Relaxed surfaces of GdGaO3 (Pnma)

Miller indices refer to the conventional cell with roughly a = 5.5 Å, b = 7.6 Å, c = 5.3 Å. A slab's termination, or an adsorbate's site, needn't be the most stable one. Unless it was free, the lattice is the bulk crystal's, which may come from another functional.

A (100) slab with OH added as an adsorbate (Ga16Gd16HO49, net moment 1 μB), relaxed in r2SCAN with the first 40 atoms held:
82
Lattice="5.3224 7.6139 0 -5.3224 7.6139 0 0 0 25.9139" pbc="T T F"
O -1.709 3.947 6.648
O -1.709 7.474 6.648
O 3.614 7.474 6.648
O -1.709 11.561 6.648
O 0.528 5.71 7.29
Gd -2.513 9.517 7.256
Gd 2.809 9.517 7.256
O 0.528 13.324 7.29
O -0.296 1.903 7.608
Ga -0.116 3.937 7.645
Ga -0.116 7.484 7.645
Ga 5.207 7.484 7.645
O -0.296 9.517 7.608
Ga -0.116 11.551 7.645
Gd -2.609 5.71 7.736
Gd 2.713 5.71 7.736
O 1.568 3.447 8.584
O -3.754 7.974 8.584
O 1.568 7.974 8.584
O 1.568 11.061 8.584
O -1.029 4.192 9.312
O -1.029 7.229 9.312
O 4.293 7.229 9.312
O -1.029 11.806 9.312
Gd 0.136 1.903 9.928
Gd 0.136 9.517 9.928
O -3.195 5.71 10.117
O 2.128 5.71 10.117
Ga -2.677 3.844 10.281
Ga 2.645 3.844 10.281
Ga -2.677 7.577 10.281
Ga 2.645 7.577 10.281
O -2.167 9.517 10.346
O 3.155 9.517 10.346
Gd -0.069 5.71 10.757
Gd -0.069 13.324 10.757
O 1.071 3.433 11.406
O -4.252 7.987 11.406
O 1.071 7.987 11.406
O 1.071 11.047 11.406
O -1.594 4.161 11.992
O -1.6 7.239 12.014
O 3.728 7.233 12.012
O -1.584 11.787 12.014
Gd -2.708 9.519 12.651
Gd 2.572 9.535 12.686
O 0.517 5.709 13.011
O 0.492 13.333 13.048
Ga -0.008 0.038 13.106
Ga -0.009 3.779 13.123
Ga -0.024 7.623 13.149
Ga 0.011 11.39 13.144
O -0.544 1.899 13.286
O -0.513 9.511 13.303
Gd -2.535 5.658 13.484
Gd 2.781 5.702 13.486
O 1.654 3.427 14.088
O 1.626 7.989 14.121
O -3.714 8.053 14.106
O 1.634 11.044 14.174
O -1.051 4.17 14.784
O -1.072 7.199 14.839
O -1.075 11.797 14.834
O 4.231 7.251 14.852
Gd 0.006 1.91 15.623
Gd 0.15 9.54 15.648
O -3.075 5.769 15.69
Ga -2.756 7.757 15.73
Ga -2.713 11.242 15.735
O 2.331 5.691 15.827
Ga 2.544 7.706 15.777
Ga 2.649 11.39 16.036
O -2.042 9.489 16.086
O 3.151 9.49 16.133
Gd 0.127 13.337 16.168
Gd 0.063 5.615 16.275
O 1.063 3.58 16.76
O 0.958 7.744 16.805
O -4.359 7.811 16.765
O 0.908 11.305 16.819
O -1.559 4.457 17.483
H -1.364 3.798 18.154
